Relaxed structures from a DFT study of Sb on C's site at the coherent twin boundary on (111) in C (Fd-3m)

They can include metastable forms and reference structures, such as a clean host or a free molecule. Learned potentials proposed many of the starting structures, and made any amorphous part.

A guest at one site (C431Sb), relaxed in r2SCAN:
432
Lattice="7.5515 -4.3599 0 0 8.7197 0 0 0 37.0507" pbc="T T T"
C 6.292 -2.179 1.485
C 0.001 0.001 1.482
C 2.517 0 1.487
C 5.033 0.001 1.482
C 7.55 0.001 1.485
C 1.258 2.18 1.487
C 3.775 2.18 1.487
C 6.294 2.181 1.485
C 2.517 4.358 1.482
C 5.035 4.36 1.485
C 1.258 6.539 1.485
C 3.775 6.539 1.485
C 5.034 -2.907 1.999
C 1.258 -0.727 1.997
C 3.775 -0.727 1.997
C 6.288 -0.724 1.994
C 0 1.453 1.997
C 2.517 1.453 2.002
C 5.034 1.453 1.997
C 1.258 3.633 1.997
C 3.776 3.633 1.997
C 6.297 3.636 1.994
C 0 5.813 1.999
C 2.517 5.808 1.994
C 5.034 -2.907 3.539
C 7.548 -2.904 3.536
C 3.775 -0.73 3.536
C 6.285 -0.722 3.529
C 2.517 1.453 3.545
C 5.037 1.456 3.536
C 1.255 3.634 3.536
C 3.779 3.634 3.536
C 6.301 3.638 3.529
C 0 5.813 3.539
C 2.517 5.804 3.529
C 1.259 7.989 3.536
C 7.535 -1.444 4.034
C 5.051 2.916 4.034
C 2.517 7.247 4.034
C 6.295 -3.63 4.05
C 5.031 -1.453 4.05
C 1.256 0.725 4.053
C 3.777 0.725 4.053
C 6.291 0.729 4.05
C 2.517 2.909 4.053
C 1.257 5.083 4.05
C 3.777 5.083 4.05
C 0.003 7.267 4.05
C 6.293 -3.627 5.595
C 5.028 -1.456 5.595
C 7.52 -1.435 5.556
C 1.246 0.72 5.596
C 3.787 0.72 5.596
C 6.292 0.733 5.595
C 2.517 2.92 5.596
C 5.065 2.924 5.556
C 1.253 5.083 5.595
C 3.781 5.083 5.595
C 2.517 7.23 5.556
C 0.006 7.264 5.595
C 6.277 -2.174 6.107
C 2.517 -0.066 6.065
C 5.037 -0.002 6.114
C 7.539 0.011 6.107
C 1.201 2.213 6.065
C 3.832 2.213 6.065
C 6.308 2.185 6.107
C 2.517 4.363 6.114
C 5.047 4.37 6.107
C 7.548 4.358 6.114
C 1.255 6.524 6.107
C 3.778 6.524 6.107
C 2.517 -0.306 7.562
C 0.993 2.333 7.562
C 4.041 2.333 7.562
C 6.24 -2.169 7.669
C 5.035 -0.001 7.662
C 7.516 0.04 7.669
C 6.345 2.191 7.669
C 2.517 4.361 7.662
C 5.07 4.399 7.669
C 7.55 4.359 7.662
C 1.242 6.489 7.669
C 3.792 6.489 7.669
C 5.034 -2.907 8.189
C 7.47 -2.882 8.18
C 3.794 -0.809 8.18
C 6.277 -0.718 8.192
Sb 2.517 1.453 8.218
C 5.115 1.478 8.18
C 6.308 3.642 8.192
C 1.196 3.691 8.18
C 3.837 3.691 8.18
C 0 5.813 8.189
C 2.517 5.795 8.192
C 1.239 7.911 8.18
C 5.034 -2.907 9.771
C 7.541 -2.9 9.777
C 3.775 -0.739 9.777
C 6.288 -0.724 9.768
C 5.044 1.46 9.777
C 1.248 3.639 9.777
C 3.786 3.639 9.777
C 6.297 3.636 9.768
C 0 5.813 9.771
C 2.517 5.807 9.768
C 1.259 7.981 9.777
C 2.517 1.453 10.1
C 6.286 -2.175 10.295
C 5.035 0 10.286
C 7.544 0.003 10.295
C 6.299 2.185 10.295
C 2.517 4.361 10.286
C 5.041 4.363 10.295
C 7.55 4.359 10.286
C 1.259 6.532 10.295
C 3.774 6.532 10.295
C 2.517 -0.035 10.376
C 1.228 2.197 10.376
C 3.806 2.197 10.376
C 6.288 -2.177 11.844
C 0 0 11.84
C 5.034 0 11.84
C 7.546 0.002 11.844
C 6.297 2.183 11.844
C 2.517 4.36 11.84
C 5.039 4.362 11.844
C 1.259 6.534 11.844
C 3.775 6.534 11.844
C 2.517 -0.033 11.89
C 1.229 2.196 11.89
C 3.804 2.196 11.89
C 6.293 -3.631 12.355
C 5.032 -1.454 12.355
C 7.536 -1.445 12.38
C 1.251 0.722 12.375
C 3.783 0.722 12.375
C 6.292 0.729 12.355
C 2.517 2.915 12.375
C 5.049 2.915 12.38
C 1.256 5.085 12.355
C 3.777 5.085 12.355
C 2.517 7.249 12.38
C 0.002 7.266 12.355
C 6.293 -3.632 13.899
C 5.033 -1.453 13.899
C 7.542 -1.448 13.911
C 1.255 0.725 13.908
C 3.779 0.725 13.908
C 6.292 0.728 13.899
C 2.517 2.911 13.908
C 5.043 2.912 13.911
C 1.258 5.085 13.899
C 3.776 5.085 13.899
C 0.001 7.267 13.899
C 2.517 7.256 13.911
C 5.034 -2.907 14.411
C 7.548 -2.905 14.418
C 3.776 -0.73 14.418
C 6.288 -0.724 14.418
C 2.517 1.453 14.415
C 5.037 1.454 14.418
C 1.256 3.635 14.418
C 3.778 3.635 14.418
C 6.297 3.636 14.418
C 0 5.813 14.411
C 2.517 5.808 14.418
C 1.258 7.99 14.418
C 5.034 -2.907 15.952
C 7.55 -2.906 15.955
C 3.776 -0.728 15.955
C 6.29 -0.725 15.955
C 2.517 1.453 15.954
C 5.035 1.454 15.955
C 1.257 3.634 15.955
C 3.776 3.634 15.955
C 6.295 3.635 15.955
C 0 5.813 15.952
C 2.517 5.81 15.955
C 1.258 7.992 15.955
C 6.291 -2.179 16.466
C 0 0 16.468
C 2.517 -0.001 16.466
C 5.033 0 16.468
C 7.55 0.001 16.466
C 1.258 2.18 16.466
C 3.776 2.18 16.466
C 6.294 2.18 16.466
C 2.517 4.359 16.468
C 5.035 4.36 16.466
C 1.258 6.538 16.466
C 3.775 6.538 16.466
C 3.775 -2.181 18.004
C 6.292 -2.18 18.004
C 0 0 18.005
C 2.517 0 18.004
C 5.034 0 18.005
C 7.551 0 18.004
C 1.258 2.18 18.004
C 3.775 2.18 18.004
C 6.293 2.18 18.004
C 2.517 4.359 18.005
C 5.034 4.36 18.004
C 1.258 6.539 18.004
C 6.293 -3.633 18.517
C 2.517 -1.454 18.516
C 5.034 -1.453 18.517
C 1.258 0.727 18.517
C 3.775 0.727 18.517
C 6.292 0.727 18.517
C -0.001 2.907 18.516
C 2.517 2.906 18.517
C 5.034 2.907 18.516
C 1.258 5.086 18.517
C 3.776 5.086 18.517
C 0 7.266 18.517
C 6.293 -3.633 20.055
C 2.517 -1.453 20.055
C 5.034 -1.453 20.055
C 1.258 0.727 20.055
C 3.775 0.727 20.055
C 6.293 0.727 20.055
C 0 2.907 20.055
C 2.517 2.906 20.055
C 5.034 2.907 20.055
C 1.258 5.086 20.055
C 3.775 5.086 20.055
C 0 7.266 20.055
C 5.034 -2.907 20.567
C 1.258 -0.727 20.567
C 3.775 -0.727 20.567
C 6.292 -0.727 20.567
C 0 1.453 20.567
C 2.517 1.453 20.567
C 5.034 1.453 20.567
C 1.258 3.633 20.567
C 3.775 3.633 20.567
C 6.293 3.633 20.567
C 0 5.813 20.567
C 2.517 5.813 20.567
C 5.034 -2.907 22.105
C 1.258 -0.727 22.105
C 3.775 -0.727 22.105
C 6.293 -0.727 22.105
C 0 1.453 22.105
C 2.517 1.453 22.105
C 5.034 1.453 22.105
C 1.258 3.633 22.105
C 3.775 3.633 22.105
C 6.293 3.633 22.105
C 0 5.813 22.105
C 2.517 5.813 22.105
C 3.775 -2.18 22.617
C 6.293 -2.18 22.617
C 0 0 22.617
C 2.517 0 22.617
C 5.034 0 22.617
C 1.258 2.18 22.617
C 3.775 2.18 22.617
C 6.293 2.18 22.617
C 0 4.36 22.617
C 2.517 4.36 22.617
C 5.034 4.36 22.617
C 1.258 6.54 22.617
C 3.775 -2.18 24.155
C 6.293 -2.18 24.155
C 0 0 24.155
C 2.517 0 24.155
C 5.034 0 24.155
C 1.258 2.18 24.155
C 3.775 2.18 24.155
C 6.293 2.18 24.155
C 0 4.36 24.155
C 2.517 4.36 24.155
C 5.034 4.36 24.155
C 1.258 6.54 24.155
C 6.293 -3.633 24.668
C 2.517 -1.453 24.668
C 5.034 -1.453 24.668
C 1.258 0.727 24.668
C 3.775 0.727 24.668
C 6.293 0.727 24.668
C 0 2.906 24.668
C 2.517 2.906 24.668
C 5.034 2.906 24.668
C 1.258 5.086 24.668
C 3.775 5.086 24.668
C 0 7.266 24.668
C 6.293 -3.633 26.204
C 2.517 -1.453 26.204
C 5.034 -1.453 26.204
C 1.258 0.727 26.204
C 3.775 0.727 26.204
C 6.293 0.727 26.204
C 0 2.906 26.204
C 2.517 2.906 26.204
C 5.034 2.906 26.204
C 1.258 5.086 26.204
C 3.775 5.086 26.204
C 0 7.266 26.204
C 5.034 -2.907 26.72
C 1.258 -0.727 26.72
C 3.775 -0.727 26.72
C 6.293 -0.727 26.72
C 0 1.453 26.72
C 2.517 1.453 26.72
C 5.034 1.453 26.72
C 1.258 3.633 26.72
C 3.775 3.633 26.72
C 6.293 3.633 26.72
C 0 5.813 26.72
C 2.517 5.813 26.72
C 5.034 -2.907 28.282
C 1.258 -0.727 28.282
C 3.775 -0.727 28.282
C 6.293 -0.727 28.282
C 0 1.453 28.282
C 2.517 1.453 28.282
C 5.034 1.453 28.282
C 1.258 3.633 28.282
C 3.775 3.633 28.282
C 6.293 3.633 28.282
C 0 5.813 28.282
C 2.517 5.813 28.282
C 6.293 -3.633 28.798
C 2.517 -1.453 28.798
C 5.034 -1.453 28.798
C 1.258 0.727 28.798
C 3.775 0.727 28.798
C 6.293 0.727 28.798
C 0 2.907 28.798
C 2.517 2.907 28.798
C 5.034 2.907 28.798
C 1.258 5.086 28.798
C 3.775 5.086 28.798
C 0 7.266 28.798
C 6.293 -3.633 30.335
C 2.517 -1.453 30.335
C 5.034 -1.453 30.335
C 1.258 0.727 30.335
C 3.776 0.727 30.335
C 6.293 0.727 30.335
C 0 2.907 30.335
C 2.517 2.907 30.335
C 5.034 2.907 30.335
C 1.258 5.086 30.335
C 3.775 5.086 30.335
C 0 7.266 30.335
C 3.775 -2.18 30.847
C 6.293 -2.18 30.847
C 0 0 30.847
C 2.517 0 30.847
C 5.034 0 30.847
C 1.258 2.18 30.847
C 3.776 2.18 30.847
C 6.293 2.18 30.847
C 0 4.36 30.847
C 2.517 4.36 30.847
C 5.034 4.36 30.847
C 1.258 6.54 30.847
C 3.776 -2.18 32.385
C 6.293 -2.18 32.385
C 0 0 32.385
C 2.517 0 32.385
C 5.034 0 32.385
C 1.258 2.18 32.385
C 3.776 2.18 32.385
C 6.293 2.18 32.385
C 0 4.36 32.385
C 2.517 4.36 32.385
C 5.034 4.36 32.385
C 1.258 6.54 32.385
C 5.034 -2.907 32.897
C 1.258 -0.727 32.897
C 3.775 -0.727 32.897
C 6.293 -0.727 32.897
C 0 1.453 32.897
C 2.517 1.453 32.897
C 5.034 1.453 32.897
C 1.258 3.633 32.897
C 3.776 3.633 32.897
C 6.293 3.633 32.897
C 0 5.813 32.897
C 2.517 5.813 32.897
C 5.034 -2.907 34.435
C 1.258 -0.727 34.435
C 3.775 -0.727 34.435
C 6.293 -0.727 34.435
C 0 1.453 34.435
C 2.517 1.453 34.435
C 5.034 1.453 34.435
C 1.258 3.633 34.435
C 3.776 3.633 34.435
C 6.293 3.633 34.435
C 0 5.813 34.435
C 2.517 5.813 34.435
C 6.293 -3.633 34.947
C 2.517 -1.453 34.948
C 5.034 -1.453 34.947
C 1.259 0.727 34.947
C 3.775 0.727 34.947
C 6.293 0.727 34.947
C 0 2.906 34.948
C 2.517 2.906 34.947
C 5.034 2.906 34.948
C 1.258 5.086 34.947
C 3.776 5.086 34.947
C 0 7.266 34.947
C 6.293 -3.633 36.485
C 2.517 -1.453 36.486
C 5.034 -1.453 36.485
C 1.259 0.727 36.485
C 3.775 0.727 36.485
C 6.293 0.727 36.485
C 0 2.907 36.486
C 2.517 2.906 36.485
C 5.034 2.907 36.486
C 1.258 5.086 36.485
C 3.776 5.086 36.485
C 0 7.266 36.485
C 3.776 -2.18 36.998
C 6.292 -2.18 36.998
C 0.001 0.001 36.996
C 2.517 0 36.998
C 5.033 0.001 36.996
C 1.259 2.18 36.998
C 3.775 2.18 36.998
C 6.293 2.18 36.998
C 0 4.36 36.998
C 2.517 4.359 36.996
C 5.034 4.36 36.998
C 1.258 6.539 36.998

A guest at one site (C431Sb), relaxed in r2SCAN:
432
Lattice="7.5515 -4.3599 0 0 8.7197 0 0 0 37.0507" pbc="T T T"
C 3.772 -2.178 1.48
C 6.291 -2.178 1.481
C 0 0 1.484
C 2.52 0.001 1.481
C 5.034 0 1.486
C 1.261 2.182 1.481
C 3.78 2.182 1.48
C 6.292 2.177 1.481
C 0 4.356 1.48
C 2.517 4.36 1.486
C 5.032 4.361 1.481
C 1.259 6.537 1.481
C 5.026 -2.902 1.988
C 1.262 -0.729 1.992
C 3.776 -0.726 1.998
C 6.292 -0.727 1.998
C 0 1.457 1.992
C 2.526 1.458 1.988
C 5.035 1.453 1.998
C 1.259 3.633 1.998
C 3.776 3.634 1.998
C 6.289 3.631 1.992
C 0 5.803 1.988
C 2.517 5.813 1.998
C 5.021 -2.899 3.519
C 1.267 -0.731 3.526
C 3.777 -0.725 3.543
C 6.291 -0.726 3.543
C 0 1.463 3.526
C 2.531 1.461 3.519
C 5.035 1.452 3.543
C 1.26 3.633 3.543
C 3.775 3.635 3.543
C 6.285 3.629 3.526
C 0 5.797 3.519
C 2.517 5.812 3.543
C 6.264 -3.617 4.012
C 1.287 0.743 4.012
C 0 7.233 4.012
C 2.521 -1.456 4.056
C 5.033 -1.452 4.055
C 3.778 0.727 4.055
C 6.292 0.724 4.055
C 0 2.911 4.056
C 2.519 2.908 4.055
C 5.03 2.904 4.056
C 1.259 5.084 4.055
C 3.774 5.087 4.055
C 6.266 -3.618 5.529
C 1.286 0.742 5.529
C 0 7.235 5.529
C 2.526 -1.459 5.605
C 5.035 -1.451 5.605
C 3.777 0.725 5.605
C 6.291 0.726 5.605
C 0 2.917 5.605
C 2.517 2.909 5.605
C 5.025 2.901 5.605
C 1.261 5.086 5.605
C 3.774 5.085 5.605
C 0 0 5.801
C 3.786 -2.185 6.128
C 6.296 -2.165 6.119
C 2.528 -0.01 6.119
C 5.034 0 6.123
C 1.255 2.194 6.119
C 3.766 2.174 6.128
C 6.279 2.176 6.119
C 5.024 4.35 6.119
C 0 4.371 6.128
C 2.517 4.36 6.123
C 1.273 6.535 6.119
C 3.792 -2.189 7.683
C 6.271 -2.098 7.697
Sb 0 0 7.685
C 2.599 -0.022 7.697
C 5.035 0 7.679
C 6.233 2.12 7.697
C 3.76 2.171 7.683
C 1.28 2.262 7.697
C 4.953 4.338 7.697
C 0 4.378 7.683
C 2.517 4.36 7.679
C 1.319 6.48 7.697
C 5.034 -2.906 8.218
C 3.831 -0.735 8.202
C 6.273 -0.675 8.202
C 5 1.41 8.202
C 2.518 1.453 8.218
C 3.721 3.625 8.202
C 1.279 3.685 8.202
C 0 5.813 8.218
C 2.552 5.77 8.202
C 1.537 -0.887 8.323
C 0 1.775 8.323
C 6.015 3.472 8.323
C 5.038 -2.908 9.789
C 1.325 -0.765 9.832
C 3.794 -0.731 9.784
C 6.287 -0.708 9.784
C 5.022 1.439 9.784
C 0 1.529 9.832
C 2.514 1.451 9.789
C 3.757 3.629 9.784
C 6.227 3.595 9.832
C 1.264 3.651 9.784
C 0 5.817 9.789
C 2.53 5.799 9.784
C 3.782 -2.183 10.302
C 6.284 -2.157 10.326
C 0 0 10.291
C 2.541 -0.003 10.326
C 5.034 0 10.309
C 1.268 2.202 10.326
C 3.77 2.177 10.302
C 6.278 2.161 10.326
C 0 4.367 10.302
C 2.517 4.36 10.309
C 5.01 4.357 10.326
C 1.274 6.52 10.326
C 3.777 -2.181 11.848
C 0 0 11.838
C 3.775 2.179 11.848
C 0 4.361 11.848
C 6.286 -2.171 11.856
C 2.528 0.002 11.856
C 5.034 0 11.851
C 1.266 2.188 11.856
C 6.289 2.17 11.856
C 2.517 4.36 11.851
C 5.024 4.362 11.856
C 1.263 6.53 11.856
C 6.29 -3.631 12.357
C 2.52 -1.455 12.363
C 5.031 -1.451 12.367
C 1.262 0.729 12.357
C 3.779 0.728 12.367
C 6.293 0.723 12.367
C 0 2.91 12.363
C 2.52 2.909 12.367
C 5.032 2.905 12.363
C 1.259 5.083 12.367
C 3.772 5.088 12.367
C 0 7.263 12.357
C 6.293 -3.633 13.897
C 2.518 -1.454 13.901
C 5.033 -1.452 13.903
C 1.259 0.727 13.897
C 3.778 0.728 13.903
C 6.293 0.725 13.903
C 0 2.908 13.901
C 2.519 2.908 13.903
C 5.034 2.906 13.901
C 1.259 5.085 13.903
C 3.774 5.088 13.903
C 0 7.266 13.897
C 5.034 -2.906 14.413
C 1.259 -0.727 14.411
C 3.776 -0.726 14.415
C 6.293 -0.727 14.415
C 0 1.453 14.411
C 2.518 1.454 14.413
C 5.035 1.453 14.415
C 1.259 3.633 14.415
C 3.776 3.634 14.415
C 6.293 3.633 14.411
C 0 5.813 14.413
C 2.517 5.813 14.415
C 1.258 -0.726 15.95
C 0 1.453 15.95
C 6.293 3.633 15.95
C 5.035 -2.907 15.951
C 3.776 -0.726 15.952
C 6.293 -0.727 15.952
C 2.517 1.453 15.951
C 5.035 1.453 15.952
C 1.259 3.633 15.952
C 3.776 3.634 15.952
C 0 5.813 15.951
C 2.517 5.813 15.952
C 3.776 -2.18 16.464
C 6.293 -2.18 16.464
C 0 0 16.463
C 2.517 0 16.464
C 5.034 0 16.464
C 1.259 2.18 16.464
C 3.776 2.18 16.464
C 6.293 2.18 16.464
C 0 4.36 16.464
C 2.517 4.36 16.464
C 5.035 4.36 16.464
C 1.259 6.54 16.464
C 3.776 -2.18 18.002
C 6.293 -2.18 18.002
C 0 0 18.001
C 2.517 0 18.002
C 5.034 0 18.002
C 1.259 2.18 18.002
C 3.776 2.18 18.002
C 6.293 2.18 18.002
C 0 4.36 18.002
C 2.517 4.36 18.002
C 5.035 4.36 18.002
C 1.259 6.54 18.002
C 6.293 -3.633 18.514
C 2.517 -1.453 18.514
C 5.035 -1.453 18.514
C 1.259 0.727 18.514
C 3.776 0.727 18.514
C 6.293 0.727 18.514
C 0 2.907 18.514
C 2.517 2.907 18.514
C 5.035 2.907 18.514
C 1.259 5.087 18.514
C 3.776 5.087 18.514
C 0 7.267 18.514
C 6.293 -3.633 20.052
C 2.517 -1.453 20.052
C 5.035 -1.453 20.052
C 1.259 0.727 20.052
C 3.776 0.727 20.052
C 6.293 0.727 20.052
C 0 2.907 20.052
C 2.517 2.907 20.052
C 5.035 2.907 20.052
C 1.259 5.087 20.052
C 3.776 5.087 20.052
C 0 7.267 20.052
C 5.035 -2.907 20.564
C 1.259 -0.727 20.564
C 3.776 -0.727 20.564
C 6.293 -0.727 20.564
C 0 1.453 20.564
C 2.517 1.453 20.564
C 5.034 1.453 20.564
C 1.259 3.633 20.564
C 3.776 3.633 20.564
C 6.293 3.633 20.564
C 0 5.813 20.564
C 2.517 5.813 20.564
C 5.035 -2.907 22.102
C 1.259 -0.727 22.102
C 3.776 -0.727 22.102
C 6.293 -0.727 22.102
C 0 1.453 22.102
C 2.517 1.453 22.102
C 5.034 1.453 22.102
C 1.259 3.633 22.102
C 3.776 3.633 22.102
C 6.293 3.633 22.102
C 0 5.813 22.102
C 2.517 5.813 22.102
C 3.776 -2.18 22.614
C 6.293 -2.18 22.614
C 0 0 22.614
C 2.517 0 22.614
C 5.034 0 22.614
C 1.259 2.18 22.614
C 3.776 2.18 22.614
C 6.293 2.18 22.614
C 0 4.36 22.614
C 2.517 4.36 22.614
C 5.034 4.36 22.614
C 1.259 6.54 22.614
C 3.776 -2.18 24.152
C 6.293 -2.18 24.152
C 0 0 24.152
C 2.517 0 24.152
C 5.034 0 24.152
C 1.259 2.18 24.152
C 3.776 2.18 24.152
C 6.293 2.18 24.152
C 0 4.36 24.152
C 2.517 4.36 24.152
C 5.034 4.36 24.152
C 1.259 6.54 24.152
C 6.293 -3.633 24.665
C 2.517 -1.453 24.665
C 5.034 -1.453 24.665
C 1.259 0.727 24.665
C 3.776 0.727 24.665
C 6.293 0.727 24.665
C 0 2.907 24.665
C 2.517 2.907 24.665
C 5.034 2.907 24.665
C 1.259 5.087 24.665
C 3.776 5.087 24.665
C 0 7.266 24.665
C 6.293 -3.633 26.201
C 2.517 -1.453 26.201
C 5.034 -1.453 26.201
C 1.259 0.727 26.201
C 3.776 0.727 26.201
C 6.293 0.727 26.201
C 0 2.907 26.201
C 2.517 2.907 26.201
C 5.034 2.907 26.201
C 1.259 5.087 26.201
C 3.776 5.087 26.201
C 0 7.266 26.201
C 5.034 -2.907 26.717
C 1.259 -0.727 26.717
C 3.776 -0.727 26.717
C 6.293 -0.727 26.717
C 0 1.453 26.717
C 2.517 1.453 26.717
C 5.034 1.453 26.717
C 1.259 3.633 26.717
C 3.776 3.633 26.717
C 6.293 3.633 26.717
C 0 5.813 26.717
C 2.517 5.813 26.717
C 5.034 -2.907 28.279
C 1.259 -0.727 28.279
C 3.776 -0.727 28.279
C 6.293 -0.727 28.279
C 0 1.453 28.279
C 2.517 1.453 28.279
C 5.034 1.453 28.279
C 1.259 3.633 28.279
C 3.776 3.633 28.279
C 6.293 3.633 28.279
C 0 5.813 28.279
C 2.517 5.813 28.279
C 6.293 -3.633 28.795
C 2.517 -1.453 28.795
C 5.034 -1.453 28.795
C 1.259 0.727 28.795
C 3.776 0.727 28.795
C 6.293 0.727 28.795
C 0 2.907 28.795
C 2.517 2.907 28.795
C 5.034 2.907 28.795
C 1.259 5.087 28.795
C 3.776 5.087 28.795
C 0 7.266 28.795
C 6.293 -3.633 30.332
C 2.517 -1.453 30.332
C 5.034 -1.453 30.332
C 1.259 0.727 30.332
C 3.776 0.727 30.332
C 6.293 0.727 30.332
C 0 2.907 30.332
C 2.517 2.907 30.332
C 5.034 2.907 30.332
C 1.259 5.087 30.332
C 3.776 5.087 30.332
C 0 7.266 30.332
C 3.776 -2.18 30.844
C 6.293 -2.18 30.844
C 0 0 30.844
C 2.517 0 30.844
C 5.034 0 30.844
C 1.259 2.18 30.844
C 3.776 2.18 30.844
C 6.293 2.18 30.844
C 0 4.36 30.844
C 2.517 4.36 30.844
C 5.034 4.36 30.844
C 1.259 6.54 30.844
C 3.776 -2.18 32.382
C 6.293 -2.18 32.382
C 0 0 32.382
C 2.517 0 32.382
C 5.034 0 32.382
C 1.259 2.18 32.382
C 3.776 2.18 32.382
C 6.293 2.18 32.382
C 0 4.36 32.382
C 2.517 4.36 32.382
C 5.035 4.36 32.382
C 1.259 6.54 32.382
C 5.034 -2.907 32.894
C 1.259 -0.727 32.894
C 3.776 -0.727 32.894
C 6.293 -0.727 32.894
C 0 1.453 32.894
C 2.517 1.453 32.894
C 5.035 1.453 32.894
C 1.259 3.633 32.894
C 3.776 3.633 32.894
C 6.293 3.633 32.894
C 0 5.813 32.894
C 2.517 5.813 32.894
C 5.034 -2.906 34.432
C 1.259 -0.727 34.432
C 3.776 -0.726 34.432
C 6.293 -0.727 34.432
C 0 1.453 34.432
C 2.517 1.453 34.432
C 5.035 1.453 34.432
C 1.259 3.633 34.432
C 3.776 3.633 34.432
C 6.293 3.633 34.432
C 0 5.813 34.432
C 2.517 5.813 34.432
C 6.293 -3.633 34.945
C 2.517 -1.453 34.944
C 5.034 -1.453 34.944
C 1.259 0.727 34.945
C 3.776 0.727 34.944
C 6.293 0.726 34.944
C 0 2.906 34.944
C 2.518 2.907 34.944
C 5.035 2.907 34.944
C 1.259 5.086 34.944
C 3.775 5.087 34.944
C 0 7.266 34.945
C 6.293 -3.633 36.483
C 2.517 -1.453 36.481
C 5.034 -1.453 36.483
C 1.259 0.727 36.483
C 3.777 0.727 36.483
C 6.293 0.726 36.483
C 0 2.906 36.481
C 2.518 2.907 36.483
C 5.035 2.907 36.481
C 1.259 5.085 36.483
C 3.775 5.087 36.483
C 0 7.266 36.483
C 3.773 -2.179 36.994
C 6.292 -2.179 36.994
C 0 0 36.996
C 2.519 0 36.994
C 5.034 0 36.996
C 1.26 2.181 36.994
C 3.778 2.181 36.994
C 6.293 2.179 36.994
C 0 4.357 36.994
C 2.517 4.36 36.996
C 5.033 4.36 36.994
C 1.259 6.539 36.994
